Relaxed structures from a DFT study of these cases:
- I in place of one Cu atom in the top plane of the Cu(111) surface
- I in place of one Cu atom 2.1 Å below the Cu(111) surface
- I in place of one Cu atom 4.1 Å below the Cu(111) surface

They can include metastable forms, forms that only their symmetry keeps from distorting, and reference structures, such as a clean host or a free molecule. Many lattices were held, and may come from another functional. Learned potentials proposed many of the starting structures, and made any amorphous part.

A slab (53 Cu and 1 I atoms), relaxed in rev-vdW-DF2 with the first 18 atoms held:
54
Lattice="7.6515 0 0 -3.8258 6.6264 0 0 0 23.9" pbc="T T F"
Cu 0 0 5.5
Cu 2.55 0 5.5
Cu 5.101 0 5.5
Cu -1.275 2.209 5.5
Cu 1.275 2.209 5.5
Cu 3.826 2.209 5.5
Cu -2.55 4.418 5.5
Cu 0 4.418 5.5
Cu 2.55 4.418 5.5
Cu 0 1.472 7.583
Cu 2.551 1.472 7.583
Cu 5.101 1.472 7.583
Cu -1.275 3.681 7.583
Cu 1.275 3.681 7.583
Cu 3.826 3.681 7.583
Cu -2.551 5.89 7.583
Cu 0 5.89 7.583
Cu 2.55 5.89 7.583
Cu 1.275 0.736 9.668
Cu 3.823 0.735 9.678
Cu 6.377 0.735 9.678
Cu 0.002 2.944 9.678
Cu 2.548 2.943 9.678
Cu 5.1 2.945 9.662
Cu -1.275 5.156 9.678
Cu 1.274 5.153 9.674
Cu 3.825 5.155 9.678
Cu 0.006 0.004 11.778
Cu 2.542 0.004 11.779
Cu 1.275 2.2 11.779
Cu 3.829 2.21 11.761
Cu 6.372 2.211 11.761
Cu 0.001 4.418 11.761
Cu 2.548 4.417 11.761
Cu 5.101 4.412 11.761
Cu 1.274 6.625 11.761
Cu 5.102 1.456 13.845
Cu -1.261 3.689 13.845
Cu 3.812 3.69 13.845
Cu -0.007 1.478 13.88
Cu 2.56 1.478 13.88
Cu 1.275 3.695 13.856
Cu -2.55 5.882 13.88
Cu 0.012 5.884 13.856
Cu 2.539 5.884 13.855
Cu 1.277 0.736 15.925
Cu 3.826 0.733 15.917
Cu 6.376 0.734 15.917
Cu 0.002 2.946 15.917
Cu 2.548 2.945 15.918
Cu 5.101 2.944 15.888
Cu -1.272 5.154 15.916
Cu 3.824 5.154 15.917
I 1.288 5.15 17.453

A slab (53 Cu and 1 I atoms), relaxed in rev-vdW-DF2 with the first 18 atoms held:
54
Lattice="7.6515 0 0 -3.8258 6.6264 0 0 0 23.9" pbc="T T F"
Cu 0 0 5.5
Cu 2.55 0 5.5
Cu 5.101 0 5.5
Cu -1.275 2.209 5.5
Cu 1.275 2.209 5.5
Cu 3.826 2.209 5.5
Cu -2.55 4.418 5.5
Cu 0 4.418 5.5
Cu 2.55 4.418 5.5
Cu 0 1.472 7.583
Cu 2.551 1.472 7.583
Cu 5.101 1.472 7.583
Cu -1.275 3.681 7.583
Cu 1.275 3.681 7.583
Cu 3.826 3.681 7.583
Cu -2.551 5.89 7.583
Cu 0 5.89 7.583
Cu 2.55 5.89 7.583
Cu 1.267 0.741 9.659
Cu 3.826 0.741 9.663
Cu 6.385 0.741 9.659
Cu 0 2.934 9.659
Cu 2.552 2.945 9.676
Cu 5.1 2.945 9.676
Cu -1.279 5.15 9.663
Cu 1.279 5.15 9.662
Cu 3.826 5.151 9.676
Cu 2.513 0.02 11.691
Cu 5.138 0.02 11.691
Cu 0 4.377 11.691
Cu 0 0.002 11.77
Cu -1.274 2.208 11.771
Cu 1.273 2.208 11.771
Cu 3.826 2.219 11.768
Cu 2.56 4.411 11.768
Cu 5.091 4.411 11.768
Cu 0 1.472 13.913
Cu 2.515 1.541 13.896
Cu 5.137 1.541 13.895
Cu -1.317 3.616 13.895
Cu 1.317 3.616 13.896
Cu 3.826 3.681 13.9
Cu -2.628 5.886 13.895
Cu 2.628 5.886 13.895
I 0 5.889 14.039
Cu 1.287 0.729 16.002
Cu 6.365 0.729 16.002
Cu 2.553 2.947 16.001
Cu 5.099 2.947 16.001
Cu 0 2.958 16.002
Cu 3.826 5.151 16.001
Cu 3.826 0.797 16.349
Cu -1.328 5.123 16.351
Cu 1.329 5.123 16.351

A slab (53 Cu and 1 I atoms), relaxed in rev-vdW-DF2 with the first 18 atoms held:
54
Lattice="7.6515 0 0 -3.8258 6.6264 0 0 0 23.9" pbc="T T F"
Cu 0 0 5.5
Cu 2.55 0 5.5
Cu 5.101 0 5.5
Cu -1.275 2.209 5.5
Cu 1.275 2.209 5.5
Cu 3.826 2.209 5.5
Cu -2.55 4.418 5.5
Cu 0 4.418 5.5
Cu 2.55 4.418 5.5
Cu 0 1.472 7.583
Cu 2.551 1.472 7.583
Cu 5.101 1.472 7.583
Cu -1.275 3.681 7.583
Cu 1.275 3.681 7.583
Cu 3.826 3.681 7.583
Cu -2.551 5.89 7.583
Cu 0 5.89 7.583
Cu 2.55 5.89 7.583
Cu 1.275 0.74 9.663
Cu 3.83 0.736 9.667
Cu 6.376 0.738 9.676
Cu 0 2.946 9.67
Cu 2.549 2.941 9.674
Cu 5.107 2.938 9.665
Cu -1.267 5.151 9.659
Cu 1.272 5.155 9.679
Cu 3.826 5.153 9.654
Cu 3.836 2.196 11.738
Cu -2.537 4.416 11.72
Cu 2.547 4.428 11.74
Cu -1.256 6.618 11.727
Cu 3.827 6.619 11.745
Cu -1.266 2.203 11.776
Cu 1.264 2.21 11.769
Cu 0.002 4.436 11.787
Cu 1.26 6.625 11.79
Cu 2.594 1.414 13.78
Cu -1.248 3.692 13.838
Cu 1.276 3.72 13.842
Cu 3.843 3.669 13.766
Cu -2.465 5.881 13.765
Cu 2.517 5.889 13.833
Cu -0.003 1.432 13.86
Cu 5.083 1.477 13.875
Cu 1.316 0.726 15.833
Cu 2.628 2.829 15.76
Cu -1.079 5.217 15.78
Cu 3.966 5.208 15.766
Cu 6.361 0.736 15.915
Cu 0.05 2.909 15.866
Cu 5.173 3.031 15.906
Cu 1.504 4.985 16.031
I 4.084 0.144 17.507
Cu 3.545 3.885 17.657

A slab (53 Cu and 1 I atoms), relaxed in rev-vdW-DF2 with the first 18 atoms held:
54
Lattice="7.6515 0 0 -3.8258 6.6264 0 0 0 23.9" pbc="T T F"
Cu 0 0 5.5
Cu 2.55 0 5.5
Cu 5.101 0 5.5
Cu -1.275 2.209 5.5
Cu 1.275 2.209 5.5
Cu 3.826 2.209 5.5
Cu -2.55 4.418 5.5
Cu 0 4.418 5.5
Cu 2.55 4.418 5.5
Cu 0 1.472 7.583
Cu 2.551 1.472 7.583
Cu 5.101 1.472 7.583
Cu -1.275 3.681 7.583
Cu 1.275 3.681 7.583
Cu 3.826 3.681 7.583
Cu -2.551 5.89 7.583
Cu 0 5.89 7.583
Cu 2.55 5.89 7.583
Cu 0 2.883 9.604
Cu -1.329 5.184 9.604
Cu 1.329 5.184 9.604
Cu 1.274 0.736 9.698
Cu 3.826 0.749 9.694
Cu 6.377 0.736 9.698
Cu 2.562 2.938 9.694
Cu 5.089 2.938 9.694
Cu 3.826 5.154 9.698
Cu 0 0 11.828
Cu 2.509 0.074 11.831
Cu 5.142 0.074 11.831
Cu 1.318 2.136 11.831
Cu 6.333 2.137 11.831
Cu 3.825 2.208 11.835
I 0 4.418 11.836
Cu 2.635 4.416 11.831
Cu 5.016 4.416 11.831
Cu 0 1.463 13.96
Cu 2.553 1.473 13.971
Cu 5.098 1.473 13.971
Cu 3.826 3.678 13.971
Cu -2.558 5.894 13.96
Cu 2.558 5.894 13.96
Cu -1.334 3.647 14.082
Cu 1.333 3.646 14.082
Cu 0 5.957 14.083
Cu 1.276 0.736 16.029
Cu 6.375 0.736 16.029
Cu 3.826 5.153 16.029
Cu 3.826 0.754 16.094
Cu 0 2.936 16.066
Cu 2.566 2.935 16.094
Cu 5.085 2.935 16.094
Cu -1.283 5.157 16.066
Cu 1.282 5.157 16.066
